Relaxed crystal structures

KCo2Se2 (I4/mmm), relaxed in r2SCAN:
{"group": "I4/mmm", "cell": {"a": 3.802, "c": 14.412}, "sites": [["K", "2a", 0, 0, 0], ["Co", "4d", 0, 0.5, 0.25], ["Se", "4e", 0, 0, 0.3578]]}

KCo2Se2 (I4/mmm), relaxed in r2SCAN:
{"group": "I4/mmm", "cell": {"a": 3.849, "c": 13.097}, "sites": [["K", "2a", 0, 0, 0], ["Co", "4d", 0, 0.5, 0.25], ["Se", "4e", 0, 0, 0.3489]]}

RbCo2Se2 (I4/mmm), relaxed in r2SCAN:
{"group": "I4/mmm", "cell": {"a": 3.837, "c": 14.881}, "sites": [["Rb", "2a", 0, 0, 0], ["Co", "4d", 0, 0.5, 0.25], ["Se", "4e", 0, 0, 0.3531]]}

KCo4Se4 (Cmmm), relaxed in r2SCAN:
{"group": "Cmmm", "cell": {"a": 5.226, "b": 14.977, "c": 5.261}, "sites": [["K", "2a", 0, 0, 0], ["Co", "8m", 0.25, 0.25, 0.2691], ["Se", "4i", 0, 0.3479, 0], ["Se", "4j", 0, 0.1409, 0.5]]}

K2Co3Se4 (Ibam), relaxed in r2SCAN:
{"group": "Ibam", "cell": {"a": 5.706, "b": 11.442, "c": 13.485}, "sites": [["K", "8j", 0.2635, 0.1243, 0], ["Co", "4a", 0, 0, 0.25], ["Co", "8g", 0, 0.2627, 0.25], ["Se", "16k", 0.2708, 0.3707, 0.1477]]}

NaV2Se4 (P21/m), relaxed in r2SCAN:
{"group": "P2_1/m", "cell": {"a": 6.145, "b": 7.23, "c": 7.612, "beta": 107.33}, "sites": [["Na", "2e", 0.1787, 0.25, 0.5105], ["V", "2e", 0.0407, 0.25, 0.0017], ["V", "2b", 0.5, 0, 0], ["Se", "2e", 0.4252, 0.25, 0.2139], ["Se", "2e", 0.6106, 0.25, 0.8106], ["Se", "4f", 0.9104, 0.0029, 0.202]]}

NaV3Se6 (Cm), relaxed in r2SCAN:
{"group": "Cm", "cell": {"a": 6.122, "b": 10.473, "c": 7.861, "beta": 109.48}, "sites": [["Na", "2a", 0.1667, 0, 0.5], ["V", "2a", 0.0278, 0, -0.0095], ["V", "4b", -0.0222, 0.3335, -0.0009], ["Se", "2a", 0.4204, 0, 0.2101], ["Se", "4b", 0.4083, 0.3358, 0.1914], ["Se", "2a", 0.5942, 0, 0.8113], ["Se", "4b", 0.572, 0.3301, 0.7868]]}

KCo3Se6 (Cm), relaxed in r2SCAN:
{"group": "Cm", "cell": {"a": 5.868, "b": 10.215, "c": 8.377, "beta": 103.35}, "sites": [["K", "2a", 0.1667, 0, 0.5], ["Co", "2a", -0.0004, 0, 0.0024], ["Co", "4b", 0.0006, 0.3333, 0.0016], ["Se", "2a", 0.39, 0, 0.1643], ["Se", "4b", 0.3875, 0.3322, 0.1657], ["Se", "2a", 0.6133, 0, 0.8383], ["Se", "4b", 0.6117, 0.3332, 0.8386]]}

NaCo3Se6 (Cm), relaxed in r2SCAN:
{"group": "Cm", "cell": {"a": 5.88, "b": 10.168, "c": 7.616, "beta": 104.86}, "sites": [["Na", "2a", 0.1667, 0, 0.5], ["Co", "2a", -0.0029, 0, 0.0016], ["Co", "4b", 0.0002, 0.3326, 0.0036], ["Se", "2a", 0.392, 0, 0.1817], ["Se", "4b", 0.3926, 0.3331, 0.1852], ["Se", "2a", 0.6039, 0, 0.8216], ["Se", "4b", 0.6071, 0.3336, 0.8218]]}

NaCo3Se6 (P-31m), relaxed in r2SCAN:
{"group": "P-31m", "cell": {"a": 5.886, "c": 7.239}, "sites": [["Na", "1b", 0, 0, 0.5], ["Co", "1a", 0, 0, 0], ["Co", "2c", "1/3", "2/3", 0], ["Se", "6k", 0.3349, 0, 0.1835]]}

NaCo3Se6 (P-31m), relaxed in PBEsol:
{"group": "P-31m", "cell": {"a": 5.843, "c": 7.243}, "sites": [["Na", "1b", 0, 0, 0.5], ["Co", "1a", 0, 0, 0], ["Co", "2c", "1/3", "2/3", 0], ["Se", "6k", 0.3349, 0, 0.1799]]}
